Relaxed structures from a DFT study of C at the coincidence interface of Ru(0001) with N-terminated TiN(111)

They can include metastable forms and reference structures, such as a clean host or a free molecule. Learned potentials proposed many of the starting structures, and made any amorphous part.

A slab (CN52Ru96Ti39), relaxed in r2SCAN with the first 42 atoms held:
188
Lattice="10.8172 0 0 -5.4086 9.368 0 0 0 32.32" pbc="T T F"
Ti 9.144 0.447 12.426
Ti 2.055 4.119 12.426
Ti -0.004 6.265 12.419
Ti 2.906 6.959 12.419
Ti -2.037 8.423 12.426
Ti 0.85 9.132 12.419
Ti 4.148 1.972 12.506
Ti 7.049 2.635 12.461
Ti -0.861 3.333 12.506
Ti 4.997 4.84 12.461
Ti -2.885 5.514 12.461
Ti 5.874 7.683 12.506
Ti 1.251 1.207 12.551
N 6.66 4.33 13.327
N 5.814 1.442 13.391
N 8.689 2.129 13.389
N 3.739 3.672 13.389
N -1.234 5.041 13.391
N 4.582 6.506 13.391
N -3.267 7.187 13.389
N 2.965 0.698 13.546
N 0.834 2.946 13.546
N 1.654 5.78 13.539
N -0.399 7.939 13.539
N 2.498 8.637 13.539
N 5.362 9.345 13.546
Ru 1.289 4.349 15.199
Ru -1.455 8.971 15.199
Ru 3.919 9.037 15.199
Ru 2.671 1.917 15.264
Ru 5.382 1.933 15.306
Ru 8.087 2.047 15.318
Ru -0.074 2.081 15.264
Ru 3.969 4.234 15.318
Ru 6.66 4.33 15.319
Ru -1.444 4.422 15.306
Ru 2.573 6.64 15.287
Ru 5.222 6.634 15.306
Ru -2.895 6.707 15.318
Ru -0.114 6.713 15.287
Ru -4.252 8.99 15.264
Ru 1.293 9.004 15.287
N 0.007 0.008 6.517
N 2.911 0.729 6.517
N 5.824 1.448 6.505
N 8.743 2.166 6.507
N 0.835 2.884 6.517
N 3.744 3.607 6.507
N 6.659 4.33 6.499
N -1.245 5.047 6.505
N 1.667 5.767 6.503
N 4.581 6.494 6.505
N -3.326 7.216 6.507
N -0.417 7.935 6.503
N 2.502 8.655 6.503
Ti 1.251 7.452 7.243
Ti 4.575 0.246 7.26
Ti 7.489 0.969 7.253
Ti -0.415 1.687 7.272
Ti 2.499 2.409 7.272
Ti 5.41 3.131 7.252
Ti 8.322 3.848 7.252
Ti 0.421 4.567 7.26
Ti 3.334 5.292 7.253
Ti 6.245 6.011 7.252
Ti -1.662 6.728 7.253
Ti 4.165 8.176 7.26
Ti -3.741 8.893 7.272
N 9.162 0.487 8.803
N 1.251 1.207 8.825
N 4.157 1.929 8.804
N 7.078 2.651 8.793
N -0.827 3.363 8.804
N 2.08 4.084 8.803
N 4.997 4.807 8.793
N -2.913 5.531 8.793
N 0.001 6.249 8.787
N 2.918 6.972 8.788
N 5.832 7.698 8.804
N -2.081 8.418 8.803
N 0.834 9.137 8.787
Ti 0.008 0.006 9.946
Ti 2.913 0.732 9.946
Ti 5.809 1.436 9.916
Ti 8.736 2.157 9.917
Ti 0.832 2.884 9.946
Ti 3.74 3.617 9.917
Ti 6.659 4.33 9.888
Ti -1.226 5.04 9.916
Ti 1.672 5.783 9.904
Ti 4.578 6.513 9.916
Ti -3.315 7.215 9.917
Ti -0.405 7.922 9.905
Ti 2.486 8.652 9.905
N 4.577 0.24 11.142
N 7.492 0.962 11.126
N 5.406 3.124 11.11
N 8.33 3.847 11.11
N 0.425 4.572 11.142
N 3.326 5.293 11.126
N 6.242 6.018 11.11
N -1.657 6.735 11.126
N 1.251 7.452 11.138
N 4.159 8.178 11.142
N -0.404 1.688 11.176
N 2.495 2.4 11.176
N -3.747 8.902 11.176
Ru -0.105 0.437 17.337
Ru 2.594 0.418 17.337
Ru 5.295 0.415 17.347
Ru 8.017 0.43 17.338
Ru 1.26 2.765 17.337
Ru -0.085 5.107 17.349
Ru 2.602 5.103 17.339
Ru -1.461 7.456 17.337
Ru 1.25 7.452 17.337
Ru 3.949 7.468 17.35
Ru 3.952 2.749 17.365
Ru -1.436 2.775 17.368
Ru 6.665 2.774 17.377
Ru -2.814 5.112 17.376
Ru 5.309 5.102 17.374
Ru -4.173 7.464 17.365
Ru -0.097 1.992 19.493
Ru 2.604 1.983 19.494
Ru 5.314 1.983 19.485
Ru 8.015 1.992 19.49
Ru -1.453 4.337 19.489
Ru 1.257 4.327 19.478
Ru 3.956 4.324 19.49
Ru 6.658 4.33 19.5
Ru -2.814 6.671 19.485
Ru -0.104 6.671 19.472
Ru 2.603 6.668 19.471
Ru 5.298 6.667 19.489
Ru -4.169 9.012 19.494
Ru -1.456 9.006 19.475
Ru 1.252 9.014 19.473
Ru 3.952 9.018 19.478
Ru -0.102 0.424 21.635
Ru 2.602 0.425 21.628
Ru 5.303 0.422 21.632
Ru 8.009 0.419 21.619
Ru -1.448 2.765 21.635
Ru 1.25 2.768 21.636
Ru 3.949 2.764 21.629
Ru 6.651 2.763 21.641
Ru -2.807 5.119 21.64
Ru -0.098 5.114 21.623
Ru 2.598 5.11 21.641
Ru 5.3 5.112 21.626
Ru -4.162 7.457 21.631
Ru -1.454 7.457 21.628
Ru 1.247 7.453 21.635
Ru 3.95 7.453 21.646
Ru 8.009 1.94 23.749
Ru -1.416 4.351 23.75
Ru -0.097 1.981 23.777
Ru 2.598 1.98 23.761
Ru 5.293 1.981 23.773
Ru 1.23 4.335 23.775
Ru 3.967 4.334 23.779
Ru 6.616 4.352 23.755
Ru -2.809 6.683 23.773
Ru -0.108 6.654 23.777
Ru 2.597 6.67 23.77
Ru 5.306 6.654 23.779
Ru -4.156 9.016 23.76
Ru -1.463 9.016 23.756
Ru 1.261 9.023 23.776
Ru 3.937 9.025 23.776
C 8.009 3.546 25.134
Ru -0.101 0.416 25.816
Ru 2.6 0.426 25.814
Ru 5.304 0.416 25.813
Ru 1.254 2.771 25.815
Ru 3.942 2.768 25.813
Ru 2.597 5.113 25.816
Ru 3.945 7.449 25.817
Ru -4.168 7.457 25.813
Ru -1.451 7.46 25.812
Ru 1.249 7.451 25.815
Ru 8.008 0.364 25.868
Ru -0.053 5.142 25.867
Ru 5.251 5.141 25.867
Ru -1.285 2.667 25.982
Ru 6.483 2.666 25.979
Ru -2.809 5.309 25.978

A slab (CN52Ru96Ti39), relaxed in r2SCAN with the first 42 atoms held:
188
Lattice="10.8172 0 0 -5.4086 9.368 0 0 0 32.32" pbc="T T F"
Ti 9.144 0.447 12.426
Ti 2.055 4.119 12.426
Ti -0.004 6.265 12.419
Ti 2.906 6.959 12.419
Ti -2.037 8.423 12.426
Ti 0.85 9.132 12.419
Ti 4.148 1.972 12.506
Ti 7.049 2.635 12.461
Ti -0.861 3.333 12.506
Ti 4.997 4.84 12.461
Ti -2.885 5.514 12.461
Ti 5.874 7.683 12.506
Ti 1.251 1.207 12.551
N 6.66 4.33 13.327
N 5.814 1.442 13.391
N 8.689 2.129 13.389
N 3.739 3.672 13.389
N -1.234 5.041 13.391
N 4.582 6.506 13.391
N -3.267 7.187 13.389
N 2.965 0.698 13.546
N 0.834 2.946 13.546
N 1.654 5.78 13.539
N -0.399 7.939 13.539
N 2.498 8.637 13.539
N 5.362 9.345 13.546
Ru 1.289 4.349 15.199
Ru -1.455 8.971 15.199
Ru 3.919 9.037 15.199
Ru 2.671 1.917 15.264
Ru 5.382 1.933 15.306
Ru 8.087 2.047 15.318
Ru -0.074 2.081 15.264
Ru 3.969 4.234 15.318
Ru 6.66 4.33 15.319
Ru -1.444 4.422 15.306
Ru 2.573 6.64 15.287
Ru 5.222 6.634 15.306
Ru -2.895 6.707 15.318
Ru -0.114 6.713 15.287
Ru -4.252 8.99 15.264
Ru 1.293 9.004 15.287
C -0.002 0.016 5.066
N 0.008 0.009 6.262
N 2.902 0.707 6.537
N 5.839 1.451 6.499
N 8.767 2.17 6.529
N 0.815 2.87 6.538
N 3.737 3.595 6.501
N 6.651 4.343 6.494
N -1.247 5.05 6.491
N 1.666 5.765 6.486
N 4.567 6.513 6.526
N -3.328 7.243 6.529
N -0.414 7.937 6.487
N 2.524 8.647 6.521
Ti 1.237 7.442 7.248
Ti 4.604 0.247 7.266
Ti 7.493 0.974 7.271
Ti 2.5 2.404 7.29
Ti 5.409 3.132 7.255
Ti 8.308 3.872 7.26
Ti 0.42 4.586 7.264
Ti 3.321 5.269 7.259
Ti 6.239 6.015 7.272
Ti -1.645 6.722 7.258
Ti -0.449 1.829 7.425
Ti 4.057 8.077 7.411
Ti -3.603 8.853 7.421
N 2.918 6.977 8.742
N 9.183 0.483 8.774
N 1.236 1.19 8.795
N 4.153 1.932 8.794
N 7.077 2.648 8.784
N -0.824 3.359 8.762
N 2.087 4.086 8.79
N 4.999 4.809 8.784
N -2.918 5.525 8.781
N 0.001 6.251 8.76
N 5.827 7.718 8.777
N -2.085 8.416 8.762
N 0.829 9.142 8.774
Ti 0.009 0.005 9.941
Ti 5.802 1.437 9.916
Ti 3.743 3.619 9.915
Ti 6.663 4.321 9.887
Ti -1.213 5.015 9.915
Ti 1.69 5.806 9.904
Ti -3.324 7.196 9.948
Ti -0.429 7.925 9.902
Ti 2.471 8.667 9.936
Ti 2.904 0.756 9.983
Ti 8.719 2.136 9.954
Ti 0.852 2.89 9.978
Ti 4.593 6.503 9.951
N 4.579 0.238 11.142
N 7.484 0.964 11.135
N 5.406 3.123 11.11
N 8.332 3.85 11.108
N 0.419 4.575 11.142
N 3.324 5.294 11.128
N 6.244 6.011 11.115
N -1.653 6.736 11.123
N 1.245 7.448 11.138
N 4.157 8.175 11.145
N -0.403 1.69 11.179
N 2.499 2.405 11.184
N -3.746 8.898 11.179
Ru -0.104 0.438 17.337
Ru 2.595 0.418 17.337
Ru 5.296 0.414 17.347
Ru 8.017 0.43 17.336
Ru 1.262 2.765 17.336
Ru -0.084 5.107 17.346
Ru 2.603 5.104 17.337
Ru -1.459 7.456 17.336
Ru 1.251 7.452 17.334
Ru 3.95 7.469 17.347
Ru 3.953 2.749 17.364
Ru -1.435 2.775 17.364
Ru 6.665 2.775 17.373
Ru -2.814 5.112 17.374
Ru 5.31 5.103 17.373
Ru -4.173 7.464 17.364
Ru -0.095 1.991 19.491
Ru 2.606 1.98 19.491
Ru 5.316 1.983 19.485
Ru 8.017 1.993 19.484
Ru -1.452 4.337 19.484
Ru 1.258 4.326 19.471
Ru 3.96 4.321 19.485
Ru 6.661 4.329 19.495
Ru -2.812 6.671 19.485
Ru -0.103 6.671 19.466
Ru 2.606 6.668 19.466
Ru 5.302 6.667 19.484
Ru -4.163 9.014 19.491
Ru -1.457 9.009 19.472
Ru 1.254 9.015 19.466
Ru 3.956 9.019 19.472
Ru -0.102 0.425 21.64
Ru 2.605 0.425 21.64
Ru 5.309 0.423 21.637
Ru 8.013 0.423 21.632
Ru -1.451 2.768 21.634
Ru 1.251 2.77 21.64
Ru 3.955 2.766 21.634
Ru 6.661 2.766 21.639
Ru -2.803 5.112 21.639
Ru -0.098 5.112 21.637
Ru 2.6 5.112 21.632
Ru 5.306 5.111 21.638
Ru -4.158 7.454 21.635
Ru -1.45 7.454 21.633
Ru 1.251 7.452 21.626
Ru 3.953 7.453 21.636
Ru -0.101 1.986 23.771
Ru 2.602 1.987 23.771
Ru 5.307 1.987 23.769
Ru 8.013 1.986 23.768
Ru -1.453 4.329 23.769
Ru 1.251 4.329 23.766
Ru 3.954 4.328 23.768
Ru 6.659 4.329 23.77
Ru -2.806 6.673 23.768
Ru -0.101 6.672 23.767
Ru 2.602 6.67 23.767
Ru 5.307 6.671 23.769
Ru -4.158 9.013 23.771
Ru -1.454 9.013 23.767
Ru 1.252 9.012 23.767
Ru 3.955 9.013 23.767
Ru -0.099 0.425 25.817
Ru 2.603 0.427 25.817
Ru 5.311 0.424 25.814
Ru 8.012 0.424 25.814
Ru -1.452 2.768 25.813
Ru 1.251 2.768 25.817
Ru 3.956 2.767 25.813
Ru 6.661 2.766 25.812
Ru -2.804 5.111 25.812
Ru -0.1 5.113 25.814
Ru 2.603 5.111 25.814
Ru 5.307 5.11 25.812
Ru -4.158 7.452 25.814
Ru -1.451 7.453 25.814
Ru 1.252 7.452 25.812
Ru 3.953 7.451 25.814

A slab (N52Ru96Ti39), relaxed in r2SCAN with the first 42 atoms held:
187
Lattice="10.8172 0 0 -5.4086 9.368 0 0 0 32.32" pbc="T T F"
Ti 9.144 0.447 12.426
Ti 2.055 4.119 12.426
Ti -0.004 6.265 12.419
Ti 2.906 6.959 12.419
Ti -2.037 8.423 12.426
Ti 0.85 9.132 12.419
Ti 4.148 1.972 12.506
Ti 7.049 2.635 12.461
Ti -0.861 3.333 12.506
Ti 4.997 4.84 12.461
Ti -2.885 5.514 12.461
Ti 5.874 7.683 12.506
Ti 1.251 1.207 12.551
N 6.66 4.33 13.327
N 5.814 1.442 13.391
N 8.689 2.129 13.389
N 3.739 3.672 13.389
N -1.234 5.041 13.391
N 4.582 6.506 13.391
N -3.267 7.187 13.389
N 2.965 0.698 13.546
N 0.834 2.946 13.546
N 1.654 5.78 13.539
N -0.399 7.939 13.539
N 2.498 8.637 13.539
N 5.362 9.345 13.546
Ru 1.289 4.349 15.199
Ru -1.455 8.971 15.199
Ru 3.919 9.037 15.199
Ru 2.671 1.917 15.264
Ru 5.382 1.933 15.306
Ru 8.087 2.047 15.318
Ru -0.074 2.081 15.264
Ru 3.969 4.234 15.318
Ru 6.66 4.33 15.319
Ru -1.444 4.422 15.306
Ru 2.573 6.64 15.287
Ru 5.222 6.634 15.306
Ru -2.895 6.707 15.318
Ru -0.114 6.713 15.287
Ru -4.252 8.99 15.264
Ru 1.293 9.004 15.287
N 0.007 0.008 6.517
N 2.911 0.729 6.517
N 5.824 1.448 6.505
N 8.743 2.166 6.507
N 0.835 2.884 6.517
N 3.744 3.607 6.507
N 6.659 4.33 6.499
N -1.245 5.047 6.505
N 1.667 5.767 6.503
N 4.581 6.494 6.505
N -3.325 7.216 6.507
N -0.417 7.935 6.503
N 2.502 8.655 6.503
Ti 1.251 7.452 7.243
Ti 4.575 0.246 7.26
Ti 7.489 0.969 7.253
Ti -0.415 1.687 7.272
Ti 2.5 2.409 7.272
Ti 5.41 3.131 7.252
Ti 8.322 3.848 7.252
Ti 0.421 4.567 7.26
Ti 3.334 5.292 7.253
Ti 6.245 6.011 7.252
Ti -1.662 6.728 7.253
Ti 4.165 8.177 7.26
Ti -3.741 8.892 7.272
N 9.162 0.487 8.803
N 1.251 1.207 8.825
N 4.157 1.929 8.804
N 7.078 2.651 8.794
N -0.827 3.363 8.804
N 2.08 4.084 8.803
N 4.997 4.807 8.794
N -2.913 5.531 8.793
N 0.001 6.249 8.787
N 2.918 6.971 8.788
N 5.832 7.698 8.805
N -2.081 8.418 8.803
N 0.834 9.136 8.788
Ti 0.008 0.006 9.946
Ti 2.912 0.732 9.946
Ti 5.809 1.436 9.916
Ti 8.737 2.157 9.917
Ti 0.832 2.884 9.946
Ti 3.739 3.617 9.917
Ti 6.659 4.33 9.888
Ti -1.226 5.04 9.916
Ti 1.672 5.783 9.905
Ti 4.578 6.513 9.916
Ti -3.315 7.215 9.917
Ti -0.405 7.922 9.905
Ti 2.486 8.652 9.905
N 4.578 0.24 11.143
N 7.492 0.962 11.126
N 5.406 3.124 11.11
N 8.33 3.847 11.11
N 0.425 4.571 11.142
N 3.326 5.293 11.126
N 6.242 6.018 11.11
N -1.657 6.735 11.126
N 1.251 7.452 11.138
N 4.159 8.178 11.142
N -0.404 1.688 11.176
N 2.495 2.4 11.176
N -3.747 8.902 11.177
Ru -0.105 0.438 17.337
Ru 2.594 0.418 17.337
Ru 5.295 0.414 17.346
Ru 8.017 0.43 17.336
Ru 1.261 2.765 17.337
Ru -0.085 5.107 17.347
Ru 2.602 5.104 17.336
Ru -1.46 7.457 17.336
Ru 1.25 7.453 17.334
Ru 3.949 7.469 17.347
Ru -1.436 2.776 17.365
Ru 3.951 2.75 17.364
Ru 6.664 2.775 17.373
Ru -2.814 5.112 17.373
Ru 5.309 5.103 17.373
Ru -4.173 7.465 17.365
Ru -0.097 1.991 19.491
Ru 2.604 1.98 19.491
Ru 5.314 1.983 19.484
Ru 8.015 1.993 19.484
Ru -1.454 4.337 19.484
Ru 1.256 4.327 19.472
Ru 3.958 4.322 19.485
Ru 6.659 4.329 19.495
Ru -2.813 6.672 19.485
Ru -0.104 6.671 19.466
Ru 2.604 6.668 19.466
Ru 5.3 6.667 19.484
Ru -4.165 9.015 19.491
Ru -1.459 9.009 19.473
Ru 1.252 9.015 19.466
Ru 3.954 9.02 19.472
Ru -0.104 0.426 21.64
Ru 2.603 0.426 21.64
Ru 5.306 0.424 21.637
Ru 8.01 0.424 21.632
Ru -1.453 2.769 21.634
Ru 1.249 2.771 21.64
Ru 3.953 2.767 21.634
Ru 6.659 2.767 21.639
Ru -2.806 5.113 21.639
Ru -0.101 5.114 21.637
Ru 2.598 5.112 21.632
Ru 5.304 5.112 21.638
Ru -4.16 7.455 21.635
Ru -1.452 7.455 21.633
Ru 1.249 7.453 21.627
Ru 3.951 7.454 21.637
Ru -0.104 1.987 23.771
Ru 2.599 1.988 23.771
Ru 5.304 1.988 23.769
Ru 8.01 1.987 23.768
Ru -1.455 4.33 23.769
Ru 1.248 4.33 23.766
Ru 3.951 4.329 23.768
Ru 6.656 4.33 23.77
Ru -2.808 6.673 23.769
Ru -0.104 6.673 23.767
Ru 2.599 6.671 23.767
Ru 5.304 6.673 23.769
Ru -4.16 9.014 23.771
Ru -1.456 9.014 23.767
Ru 1.249 9.014 23.767
Ru 3.952 9.014 23.767
Ru -0.103 0.427 25.817
Ru 2.601 0.428 25.817
Ru 5.307 0.425 25.814
Ru 8.01 0.425 25.814
Ru -1.454 2.769 25.814
Ru 1.248 2.769 25.817
Ru 3.953 2.768 25.813
Ru 6.658 2.768 25.812
Ru -2.807 5.112 25.812
Ru -0.102 5.114 25.814
Ru 2.6 5.112 25.814
Ru 5.304 5.111 25.813
Ru -4.161 7.453 25.814
Ru -1.454 7.455 25.814
Ru 1.249 7.453 25.812
Ru 3.95 7.452 25.814
